Relaxed structures from a DFT study of the aqueous oxidation of the Si-Si bond of Si(SiH3)F2-SiH3 (a cluster model of silicon) by H2O2 with HF; 3 further explicit waters, its parts already together, multistep oxidation

They can include metastable forms and fragments. Learned potentials proposed many of the starting structures.

The reactants' complex (3 F, 15 H, 5 O and 3 Si atoms, singlet), relaxed in B3LYP-D4 in a continuum of water:
26
pbc="F F F"
F -2.959 1.535 -1.818
Si -1.457 1.083 -1.338
F -1.575 -0.547 -1.471
Si 0.035 1.905 -2.963
Si -1.299 1.655 0.942
O 1.413 -0.971 -0.94
O 1.191 0.412 -0.635
F 1.177 -1.35 3.141
O 2.262 0.718 1.75
O -2.142 -2.341 0.714
O 0.513 -2.506 1.169
H 0.921 2.923 -2.347
H 0.839 0.798 -3.534
H -0.743 2.549 -4.055
H -2.585 2.249 1.392
H -0.217 2.654 1.115
H -1.005 0.446 1.747
H 2.314 -0.983 -1.311
H 0.89 -2.002 0.41
H 0.857 -1.872 2.281
H 1.611 0.52 0.278
H 1.92 0.006 2.336
H -2.554 -3.185 0.472
H -2.158 -1.81 -0.103
H -0.474 -2.48 1.035
H 3.224 0.594 1.733

The products' complex (3 F, 15 H, 5 O and 3 Si atoms, singlet), relaxed in B3LYP-D4 in a continuum of water:
26
pbc="F F F"
F 0.023 1.284 -1.266
Si -1.123 0.626 -0.288
F -0.687 1.797 0.937
Si -3.373 1.279 -0.248
Si -0.559 -0.844 2.317
O 3.216 0.056 -0.25
O -0.522 -0.63 0.663
F -1.509 -0.491 -1.568
O 1.547 -1.79 -0.598
O 2.06 2.005 1.226
O 0.52 -1.688 -2.939
H -4.237 0.085 -0.035
H -3.747 1.867 -1.564
H -3.696 2.275 0.807
H -1.86 -0.379 2.848
H 0.548 -0.112 2.972
H -0.398 -2.296 2.553
H 3.482 0.471 -1.086
H 0.747 -1.473 -0.089
H 1.082 1.982 1.168
H 1.236 -1.817 -1.578
H 2.263 -1.025 -0.489
H 2.256 1.869 2.166
H 2.78 0.779 0.282
H -0.318 -1.286 -2.62
H 0.271 -2.545 -3.319

An intermediate (3 F, 15 H, 5 O and 3 Si atoms, singlet), relaxed in B3LYP-D4 in a continuum of water:
26
pbc="F F F"
F 0.866 -1.781 -0.032
Si 1.481 -0.573 -1.006
F 2.229 -1.732 -2.023
Si 3.476 0.42 -0.259
Si 0.018 0.242 -2.658
O -2.594 1.583 0.206
O -1.391 2.36 0.132
F 0.646 0.627 0.166
O -2.229 -0.4 1.926
O 0.123 0.111 2.75
O -1.749 -2.485 0.538
H 3.487 1.863 -0.628
H 3.561 0.344 1.226
H 4.708 -0.198 -0.821
H -1.397 0.151 -2.193
H 0.12 -0.488 -3.951
H 0.3 1.679 -2.924
H -2.744 1.289 -0.714
H -0.669 1.682 0.165
H 0.196 0.913 3.29
H -2.091 -1.254 1.361
H -2.418 0.341 1.274
H -1.306 -0.182 2.342
H 0.493 0.347 1.87
H -2.283 -2.535 -0.271
H -0.832 -2.325 0.235

An intermediate (3 F, 15 H, 5 O and 3 Si atoms, singlet), relaxed in B3LYP-D4 in a continuum of water:
26
pbc="F F F"
F -0.737 0.964 -0.838
Si 0.171 -0.219 -1.596
F 0.239 0.752 -3.02
Si -1.097 -1.906 -2.639
Si 2.526 -0.104 -1.428
O -1.136 -1.547 0.465
O 0.198 -1.165 0.038
F 1.365 -0.53 2.029
O -0.085 1.501 2.754
O -2.24 0.278 2.239
O 0.077 3.071 0.751
H -2.548 -1.567 -2.631
H -0.935 -3.242 -2.007
H -0.691 -2.035 -4.066
H 2.924 1.318 -1.223
H 3.107 -0.548 -2.724
H 3.149 -0.914 -0.35
H -1.02 -2.487 0.693
H 0.981 3.359 0.548
H 0.858 -0.806 1.158
H 0.577 0.775 2.569
H -1.008 1.04 2.608
H -2.631 -0.176 3.002
H -1.904 -0.436 1.646
H -0.161 2.441 0.04
H 0.02 2.183 1.984
